Relaxed structures from a DFT study of Al on Ga's site next to interstitial H in GaN (P63mc)

They can include metastable forms, forms that only their symmetry keeps from distorting, and reference structures, such as a clean host or a free molecule. Many lattices were held, and may come from another functional. Learned potentials proposed many of the starting structures, and made any amorphous part.

A supercell with the defect (1 Al, 35 Ga, 1 H and 36 N atoms, charge -1), relaxed in r2SCAN:
73
Lattice="-7.9599 2.7574 5.1846 7.9599 -2.7574 5.1846 4.7759 8.2721 5.1846" pbc="T T T"
N -0.006 1.838 1.953
Ga -1.605 0.923 2.608
Ga 1.594 0.91 2.587
N 1.579 0.925 4.544
N 4.771 0.92 4.546
N -3.116 3.709 4.481
N 0.024 3.687 4.54
N 6.357 -1.841 4.557
N -1.636 0.932 4.559
N 3.205 3.706 4.563
Ga 4.767 -0.923 5.174
Ga -0.031 1.841 5.169
Ga 6.365 1.839 5.173
Ga -3.299 1.887 5.21
Ga 3.179 1.851 5.172
Ga -1.575 4.605 5.167
Ga 1.607 4.602 5.195
Ga 4.802 4.635 5.195
Ga 3.231 7.353 5.193
H -4.805 2.743 5.84
N 4.771 -0.923 7.123
N -0.007 1.845 7.115
N 3.183 1.834 7.121
N 6.384 1.846 7.118
N -1.597 4.593 7.128
N 1.597 4.588 7.148
N 4.771 4.585 7.15
N 7.964 4.6 7.131
N 0.003 7.333 7.118
N 6.32 7.33 7.143
N 3.174 7.352 7.147
N -3.15 1.815 7.182
N -4.78 4.643 7.19
Ga 4.789 0.924 7.748
Ga -1.576 0.912 7.79
Ga 1.58 0.924 7.753
Ga 7.968 0.922 7.771
Ga -3.195 3.672 7.773
Ga -0.004 3.674 7.771
Ga 3.187 3.655 7.801
Ga 6.373 3.68 7.774
Ga 9.559 3.686 7.777
Ga -1.592 6.431 7.772
Ga 1.592 6.428 7.782
Ga 4.759 6.425 7.791
Ga -4.769 6.462 7.795
Ga 7.95 6.45 7.767
Ga -0.003 9.175 7.758
N 1.511 0.917 9.672
N -0.005 3.682 9.724
N 6.379 3.691 9.727
N 9.58 3.683 9.732
N -1.599 6.423 9.724
N 1.601 6.411 9.736
N 4.757 6.425 9.743
N 7.95 6.435 9.724
N -0.039 9.12 9.675
N 3.189 3.622 9.753
N -3.084 9.248 9.778
Ga 3.173 1.703 10.4
Ga -0.015 1.84 10.36
Ga 1.609 4.568 10.369
Ga 4.764 4.579 10.379
Ga 7.974 4.597 10.358
Ga 0.001 7.331 10.353
Ga 6.354 7.35 10.358
Ga 3.175 7.364 10.38
Al -1.456 10.188 10.409
N 1.595 4.606 12.324
N 4.786 4.612 12.336
N 3.203 7.345 12.338
N 6.374 7.355 12.301
Ga 4.807 6.448 13.002

A supercell with the defect (1 Al, 35 Ga, 1 H and 36 N atoms, charge -1), relaxed in HSE06:
73
Lattice="-7.9599 2.7574 5.1846 7.9599 -2.7574 5.1846 4.7759 8.2721 5.1846" pbc="T T T"
N -0.005 1.838 1.953
Ga -1.605 0.923 2.607
Ga 1.595 0.91 2.586
N 1.58 0.925 4.544
N 4.772 0.92 4.546
N -3.117 3.709 4.483
N 0.023 3.686 4.54
N 6.358 -1.84 4.557
N -1.631 0.931 4.558
N 3.204 3.705 4.563
Ga 4.768 -0.923 5.173
Ga -0.029 1.84 5.169
Ga 6.365 1.839 5.173
Ga -3.295 1.886 5.208
Ga 3.179 1.851 5.171
Ga -1.576 4.604 5.166
Ga 1.607 4.602 5.193
Ga 4.801 4.633 5.194
Ga 3.23 7.354 5.192
H -4.808 2.742 5.856
N 4.771 -0.922 7.123
N -0.007 1.845 7.116
N 3.183 1.834 7.122
N 6.383 1.845 7.119
N -1.596 4.593 7.128
N 1.596 4.588 7.147
N 7.964 4.6 7.132
N 0.002 7.334 7.119
N 6.318 7.328 7.15
N 3.173 7.352 7.148
N -3.149 1.815 7.183
N -4.78 4.644 7.191
N 4.771 4.585 7.15
Ga 4.789 0.924 7.749
Ga -1.576 0.912 7.789
Ga 1.581 0.924 7.753
Ga 7.968 0.921 7.771
Ga -3.195 3.671 7.771
Ga -0.004 3.673 7.77
Ga 3.187 3.655 7.799
Ga 6.373 3.68 7.773
Ga 9.559 3.686 7.776
Ga -1.592 6.43 7.771
Ga 1.591 6.428 7.781
Ga 4.758 6.424 7.791
Ga -4.769 6.461 7.794
Ga 7.95 6.45 7.765
Ga -0.003 9.175 7.757
N 1.514 0.922 9.672
N -0.005 3.682 9.725
N 6.379 3.691 9.727
N 9.578 3.683 9.733
N -1.599 6.423 9.725
N 1.6 6.412 9.735
N 4.758 6.425 9.744
N 7.951 6.435 9.724
N -0.034 9.121 9.675
N 3.189 3.628 9.751
N -3.09 9.244 9.775
Ga 3.174 1.706 10.399
Ga -0.015 1.84 10.359
Ga 1.608 4.569 10.367
Ga 4.764 4.58 10.377
Ga 7.973 4.597 10.357
Ga 0 7.333 10.352
Ga 3.175 7.364 10.379
Ga 6.355 7.35 10.357
Al -1.457 10.188 10.41
N 1.595 4.606 12.324
N 4.786 4.611 12.336
N 3.203 7.346 12.338
N 6.374 7.355 12.301
Ga 4.807 6.448 12.999

A supercell with the defect (1 Al, 35 Ga, 1 H and 36 N atoms, charge -1), relaxed in PBEsol:
73
Lattice="-7.9599 2.7574 5.1846 7.9599 -2.7574 5.1846 4.7759 8.2721 5.1846" pbc="T T T"
N -0.004 1.838 1.952
Ga -1.604 0.923 2.606
Ga 1.596 0.91 2.586
N 1.58 0.925 4.543
N 4.772 0.92 4.544
N -3.117 3.708 4.482
N 0.023 3.686 4.539
N 6.358 -1.841 4.558
N -1.632 0.931 4.557
N 3.204 3.706 4.564
Ga 4.767 -0.923 5.173
Ga -0.029 1.84 5.169
Ga 6.365 1.839 5.173
Ga -3.292 1.884 5.208
Ga 3.179 1.851 5.171
Ga -1.576 4.604 5.167
Ga 1.606 4.602 5.195
Ga 4.8 4.633 5.195
Ga 3.228 7.352 5.193
H -4.803 2.744 5.87
N 4.772 -0.922 7.122
N -0.007 1.845 7.114
N 3.184 1.834 7.121
N 6.384 1.846 7.118
N -1.597 4.593 7.127
N 1.596 4.588 7.147
N 4.77 4.585 7.15
N 7.964 4.601 7.13
N 0.002 7.333 7.118
N 6.317 7.328 7.15
N 3.173 7.351 7.147
N -3.148 1.814 7.181
N -4.78 4.645 7.19
Ga 4.789 0.924 7.749
Ga -1.574 0.911 7.791
Ga 1.581 0.926 7.752
Ga 7.968 0.922 7.771
Ga -3.196 3.671 7.77
Ga -0.004 3.673 7.771
Ga 3.187 3.655 7.8
Ga 6.373 3.68 7.774
Ga 9.559 3.686 7.777
Ga -1.592 6.43 7.772
Ga 1.591 6.428 7.782
Ga 4.757 6.424 7.794
Ga -4.769 6.463 7.796
Ga 7.951 6.451 7.765
Ga -0.001 9.175 7.756
N 1.513 0.924 9.67
N -0.006 3.683 9.724
N 6.378 3.691 9.726
N 9.578 3.683 9.731
N -1.6 6.424 9.724
N 1.602 6.411 9.735
N 4.757 6.425 9.745
N 7.951 6.435 9.723
N -0.032 9.12 9.674
N 3.189 3.625 9.751
N -3.09 9.244 9.774
Ga 3.174 1.707 10.399
Ga -0.015 1.841 10.36
Ga 1.608 4.569 10.368
Ga 4.764 4.58 10.379
Ga 7.973 4.597 10.357
Ga 0.001 7.331 10.352
Ga 6.354 7.35 10.357
Ga 3.175 7.364 10.38
Al -1.461 10.186 10.409
N 1.594 4.607 12.323
N 4.786 4.611 12.335
N 3.203 7.345 12.338
N 6.374 7.355 12.301
Ga 4.806 6.447 12.999

A supercell with the defect (1 Al, 35 Ga, 1 H and 36 N atoms, charge -1), relaxed in RPBE:
73
Lattice="-7.9599 2.7574 5.1846 7.9599 -2.7574 5.1846 4.7759 8.2721 5.1846" pbc="T T T"
N -0.005 1.838 1.953
Ga -1.605 0.922 2.607
Ga 1.596 0.908 2.583
N 1.579 0.925 4.541
N 4.77 0.92 4.543
N -3.117 3.708 4.481
N 0.024 3.687 4.54
N 6.357 -1.841 4.558
N -1.636 0.932 4.558
N 3.206 3.709 4.565
Ga 4.766 -0.923 5.172
Ga -0.031 1.84 5.167
Ga 6.364 1.838 5.173
Ga -3.294 1.884 5.207
Ga 3.178 1.852 5.169
Ga -1.575 4.605 5.167
Ga 1.607 4.603 5.196
Ga 4.803 4.638 5.196
Ga 3.234 7.352 5.194
H -4.808 2.742 5.87
N 4.771 -0.923 7.122
N -0.006 1.845 7.113
N 3.183 1.833 7.119
N 6.384 1.845 7.118
N -1.598 4.592 7.127
N 1.597 4.588 7.149
N 7.964 4.602 7.131
N 0.002 7.333 7.118
N 6.312 7.326 7.141
N 3.172 7.351 7.147
N -3.145 1.812 7.181
N -4.781 4.649 7.19
N 4.769 4.583 7.15
Ga 4.789 0.924 7.747
Ga -1.572 0.91 7.792
Ga 1.582 0.924 7.752
Ga 7.969 0.921 7.771
Ga -3.197 3.67 7.768
Ga -0.005 3.673 7.771
Ga 3.187 3.653 7.801
Ga 6.374 3.68 7.774
Ga 9.559 3.688 7.777
Ga -1.592 6.43 7.772
Ga 1.59 6.429 7.783
Ga 4.754 6.422 7.793
Ga -4.769 6.467 7.797
Ga 7.948 6.453 7.761
Ga -0.003 9.176 7.757
N 1.512 0.914 9.672
N -0.005 3.681 9.724
N 6.379 3.692 9.727
N 9.582 3.684 9.732
N -1.6 6.423 9.724
N 1.601 6.411 9.736
N 4.755 6.424 9.745
N 7.95 6.435 9.72
N -0.041 9.123 9.676
N 3.189 3.621 9.753
N -3.076 9.252 9.78
Ga 3.172 1.707 10.399
Ga -0.015 1.839 10.361
Ga 1.609 4.568 10.368
Ga 4.763 4.579 10.38
Ga 7.975 4.598 10.356
Ga 0 7.332 10.353
Ga 3.175 7.364 10.382
Ga 6.353 7.35 10.355
Al -1.457 10.188 10.411
N 1.594 4.608 12.323
N 4.787 4.614 12.336
N 3.205 7.343 12.339
N 6.375 7.355 12.298
Ga 4.81 6.449 13.004
